Relaxed structures from a DFT study of CH2CH adsorbed on Al/Ni-terminated NiAl(110)

They can include metastable forms and reference structures, such as a clean host or a free molecule. Learned potentials proposed many of the starting structures, and made any amorphous part.

A slab (Al32C2H3Ni32), relaxed in rev-vdW-DF2 with the first 32 atoms held:
69
Lattice="9.9787 0 0 -3.3262 9.408 0 0 0 22.5" pbc="T T F"
Ni 0 0 6
Al 2.495 0 6
Ni 4.989 0 6
Al 7.484 0 6
Al -0.832 2.352 6
Ni 1.663 2.352 6
Al 4.158 2.352 6
Ni 6.652 2.352 6
Ni -1.663 4.704 6
Al 0.832 4.704 6
Ni 3.326 4.704 6
Al 5.821 4.704 6
Al -2.495 7.056 6
Ni 0 7.056 6
Al 2.495 7.056 6
Ni 4.989 7.056 6
Al 0.832 1.176 8.037
Ni 3.326 1.176 8.037
Al 5.821 1.176 8.037
Ni 8.316 1.176 8.037
Ni 0 3.528 8.037
Al 2.495 3.528 8.037
Ni 4.989 3.528 8.037
Al 7.484 3.528 8.037
Al -0.832 5.88 8.037
Ni 1.663 5.88 8.037
Al 4.158 5.88 8.037
Ni 6.653 5.88 8.037
Ni -1.663 8.232 8.037
Al 0.832 8.232 8.037
Ni 3.326 8.232 8.037
Al 5.821 8.232 8.037
Al 9.139 2.348 10.03
Ni 6.636 2.359 10.033
Ni 8.313 4.701 10.027
Ni -0.003 7.057 10.023
Al 2.496 7.066 10.031
Ni 4.989 7.065 10.017
Al 4.162 9.406 10.041
Ni 6.65 9.4 10.012
Al 2.499 0.016 10.086
Ni 4.966 0.021 10.055
Ni 1.681 2.375 10.081
Al 4.142 2.358 10.086
Al 0.819 4.712 10.053
Ni 3.309 4.681 10.084
Al 5.809 4.701 10.078
Al 7.483 7.052 10.051
Ni 8.329 1.173 11.97
Ni -0.041 3.506 11.954
Ni 1.663 5.933 11.952
Ni 6.664 5.9 11.985
Ni -1.683 8.209 11.977
Ni 3.334 8.222 11.969
Ni 3.397 1.094 12.127
Al 5.902 1.131 12.081
Al 0.803 1.155 12.08
Ni 5.064 3.513 12.051
Al 4.169 5.915 12.115
Al 7.502 3.536 12.156
Al 2.369 3.636 12.236
Al -0.827 5.874 12.164
Al 0.831 8.202 12.157
Al 5.82 8.232 12.167
C 3.58 2.695 13.485
H 4.608 3.094 13.782
C 3.281 1.511 14.189
H 2.252 1.279 14.477
H 4.032 1.023 14.823

A slab (Al32C2H3Ni32), relaxed in rev-vdW-DF2 with the first 32 atoms held:
69
Lattice="9.9787 0 0 -3.3262 9.408 0 0 0 22.5" pbc="T T F"
Ni 0 0 6
Al 2.495 0 6
Ni 4.989 0 6
Al 7.484 0 6
Al -0.832 2.352 6
Ni 1.663 2.352 6
Al 4.158 2.352 6
Ni 6.652 2.352 6
Ni -1.663 4.704 6
Al 0.832 4.704 6
Ni 3.326 4.704 6
Al 5.821 4.704 6
Al -2.495 7.056 6
Ni 0 7.056 6
Al 2.495 7.056 6
Ni 4.989 7.056 6
Al 0.832 1.176 8.037
Ni 3.326 1.176 8.037
Al 5.821 1.176 8.037
Ni 8.316 1.176 8.037
Ni 0 3.528 8.037
Al 2.495 3.528 8.037
Ni 4.989 3.528 8.037
Al 7.484 3.528 8.037
Al -0.832 5.88 8.037
Ni 1.663 5.88 8.037
Al 4.158 5.88 8.037
Ni 6.653 5.88 8.037
Ni -1.663 8.232 8.037
Al 0.832 8.232 8.037
Ni 3.326 8.232 8.037
Al 5.821 8.232 8.037
Ni 1.674 2.344 10.029
Al 4.163 2.342 10.049
Al -0.806 2.379 10.01
Ni 6.667 2.359 10.022
Ni -1.661 4.706 10.021
Al 0.828 4.698 10.041
Ni 3.31 4.682 10.015
Al 5.812 4.704 10.036
Ni -0.007 7.043 10.017
Al -0.829 9.406 10.044
Al -2.496 7.06 10.054
Al 2.502 7.053 10.083
Ni 4.999 7.087 10.098
Ni 1.687 9.381 10.078
Al 4.157 9.397 10.104
Ni 6.632 9.404 10.079
Ni 8.385 1.321 11.898
Ni 6.661 5.849 11.931
Ni 3.319 1.176 11.973
Ni 0.006 3.541 11.976
Ni 4.98 3.533 11.977
Ni 1.619 5.825 11.967
Ni -1.649 8.239 11.972
Al 5.805 1.211 12.108
Al 4.135 5.859 12.084
Al 0.784 8.208 12.137
Ni 3.234 8.249 12.123
Al 0.849 1.19 12.173
Al 2.492 3.52 12.179
Al 7.476 3.552 12.171
Al -0.847 5.878 12.17
Al 5.898 8.233 12.306
C 4.499 7.947 13.711
C 3.534 8.889 14.133
H 7.137 0.542 14.181
H 4.435 6.971 14.229
H 2.744 8.607 14.838

A slab (Al32C2H3Ni32), relaxed in rev-vdW-DF2 with the first 32 atoms held:
69
Lattice="9.9787 0 0 -3.3262 9.408 0 0 0 22.5" pbc="T T F"
Ni 0 0 6
Al 2.495 0 6
Ni 4.989 0 6
Al 7.484 0 6
Al -0.832 2.352 6
Ni 1.663 2.352 6
Al 4.158 2.352 6
Ni 6.652 2.352 6
Ni -1.663 4.704 6
Al 0.832 4.704 6
Ni 3.326 4.704 6
Al 5.821 4.704 6
Al -2.495 7.056 6
Ni 0 7.056 6
Al 2.495 7.056 6
Ni 4.989 7.056 6
Al 0.832 1.176 8.037
Ni 3.326 1.176 8.037
Al 5.821 1.176 8.037
Ni 8.316 1.176 8.037
Ni 0 3.528 8.037
Al 2.495 3.528 8.037
Ni 4.989 3.528 8.037
Al 7.484 3.528 8.037
Al -0.832 5.88 8.037
Ni 1.663 5.88 8.037
Al 4.158 5.88 8.037
Ni 6.653 5.88 8.037
Ni -1.663 8.232 8.037
Al 0.832 8.232 8.037
Ni 3.326 8.232 8.037
Al 5.821 8.232 8.037
Ni 4.991 0.003 10.023
Al 7.473 0.001 10.043
Al -0.83 2.347 10.039
Ni 6.653 2.347 10.03
Ni 1.664 2.356 10.03
Ni -1.663 4.708 10.045
Al 0.846 4.702 10.047
Ni 3.33 4.702 10.033
Ni 5.009 7.03 10.039
Al 2.499 7.056 10.042
Ni -3.316 9.394 10.046
Al 4.158 2.351 10.051
Al 5.83 4.704 10.088
Al -2.49 7.058 10.071
Ni -0.024 7.075 10.073
Al -0.84 9.4 10.096
Ni 3.353 1.198 11.986
Ni 8.319 1.187 11.966
Ni -0.003 3.506 11.964
Ni 4.973 3.494 11.985
Ni 1.7 5.884 11.971
Ni 3.312 8.222 11.977
Al 0.845 1.181 12.138
Al 7.473 3.52 12.141
Al -0.753 5.823 12.084
Ni 6.655 5.944 12.102
Al 0.872 8.247 12.141
Al 5.738 8.269 12.055
Al 5.833 1.173 12.169
Al 2.493 3.527 12.173
Al 4.169 5.867 12.168
Ni -1.619 8.214 12.161
C -2.174 6.702 13.5
H -1.36 6.123 14.022
C -2.295 7.971 14.133
H 6.697 8.427 14.295
H -1.571 8.281 14.897

A slab (Al32C2H3Ni32), relaxed in rev-vdW-DF2 with the first 32 atoms held:
69
Lattice="9.9787 0 0 -3.3262 9.408 0 0 0 22.5" pbc="T T F"
Ni 0 0 6
Al 2.495 0 6
Ni 4.989 0 6
Al 7.484 0 6
Al -0.832 2.352 6
Ni 1.663 2.352 6
Al 4.158 2.352 6
Ni 6.652 2.352 6
Ni -1.663 4.704 6
Al 0.832 4.704 6
Ni 3.326 4.704 6
Al 5.821 4.704 6
Al -2.495 7.056 6
Ni 0 7.056 6
Al 2.495 7.056 6
Ni 4.989 7.056 6
Al 0.832 1.176 8.037
Ni 3.326 1.176 8.037
Al 5.821 1.176 8.037
Ni 8.316 1.176 8.037
Ni 0 3.528 8.037
Al 2.495 3.528 8.037
Ni 4.989 3.528 8.037
Al 7.484 3.528 8.037
Al -0.832 5.88 8.037
Ni 1.663 5.88 8.037
Al 4.158 5.88 8.037
Ni 6.653 5.88 8.037
Ni -1.663 8.232 8.037
Al 0.832 8.232 8.037
Ni 3.326 8.232 8.037
Al 5.821 8.232 8.037
Ni 0.003 0.007 10.03
Al 4.16 2.344 10.039
Al -0.827 2.359 10.038
Ni 1.681 2.353 10.05
Al 0.822 4.713 10.049
Ni 3.342 4.682 10.045
Ni 8.311 4.713 10.022
Al 2.496 7.048 10.038
Ni 4.992 7.05 10.035
Ni 0 7.059 10.022
Al 2.503 0.008 10.074
Ni 5 0.019 10.067
Ni 6.639 2.333 10.059
Al 5.812 4.688 10.095
Al -2.494 7.062 10.055
Al 4.173 9.396 10.053
Ni 3.318 1.199 12.035
Ni 8.342 1.196 11.962
Ni -0.03 3.535 11.978
Ni 1.653 5.914 11.974
Ni 6.67 5.911 11.983
Ni -1.668 8.234 11.984
Ni 3.334 8.184 11.963
Ni 4.855 3.44 12.079
Al 2.4 3.609 12.11
Al 7.473 3.555 12.098
Al 0.825 8.218 12.128
Al 5.923 1.095 12.182
Al 0.818 1.179 12.152
Al -0.834 5.891 12.163
Al 4.168 5.863 12.159
Al 5.822 8.239 12.167
C 4.607 2.158 13.547
H 3.615 1.668 13.815
C 5.531 1.809 14.512
H 6.519 2.274 14.574
H 5.28 1.117 15.325

A slab (Al32C2H3Ni32), relaxed in rev-vdW-DF2 with the first 32 atoms held:
69
Lattice="9.9787 0 0 -3.3262 9.408 0 0 0 22.5" pbc="T T F"
Ni 0 0 6
Al 2.495 0 6
Ni 4.989 0 6
Al 7.484 0 6
Al -0.832 2.352 6
Ni 1.663 2.352 6
Al 4.158 2.352 6
Ni 6.652 2.352 6
Ni -1.663 4.704 6
Al 0.832 4.704 6
Ni 3.326 4.704 6
Al 5.821 4.704 6
Al -2.495 7.056 6
Ni 0 7.056 6
Al 2.495 7.056 6
Ni 4.989 7.056 6
Al 0.832 1.176 8.037
Ni 3.326 1.176 8.037
Al 5.821 1.176 8.037
Ni 8.316 1.176 8.037
Ni 0 3.528 8.037
Al 2.495 3.528 8.037
Ni 4.989 3.528 8.037
Al 7.484 3.528 8.037
Al -0.832 5.88 8.037
Ni 1.663 5.88 8.037
Al 4.158 5.88 8.037
Ni 6.653 5.88 8.037
Ni -1.663 8.232 8.037
Al 0.832 8.232 8.037
Ni 3.326 8.232 8.037
Al 5.821 8.232 8.037
Ni 0.007 0.013 10.018
Al -0.828 2.358 10.04
Ni 1.66 2.351 10.021
Al 4.166 2.352 10.036
Ni 6.669 2.374 10.016
Al 0.807 4.677 10.011
Ni 3.312 4.697 10.022
Al 5.816 4.714 10.049
Ni 8.306 4.712 10.029
Al 7.482 7.058 10.044
Al 7.477 0.003 10.082
Ni 0.02 7.06 10.079
Al 2.495 7.067 10.103
Ni 4.966 7.083 10.077
Al -0.83 9.404 10.054
Ni 1.653 9.376 10.099
Ni 3.317 1.208 11.931
Ni 1.595 5.738 11.899
Ni 8.36 1.232 11.966
Ni -0.005 3.516 11.975
Ni 4.999 3.523 11.976
Ni 6.66 5.881 11.973
Ni -1.677 8.225 11.973
Al 5.844 1.197 12.084
Al 4.174 5.845 12.107
Ni 3.417 8.216 12.122
Al 5.868 8.256 12.136
Al 0.847 1.178 12.17
Al 2.503 3.505 12.172
Al 7.487 3.536 12.179
Al -0.848 5.867 12.174
Al 0.754 8.23 12.309
C 2.153 8.522 13.711
C 3.123 7.586 14.134
H 5.541 0.092 14.226
H 2.853 6.523 14.182
H 3.913 7.874 14.837
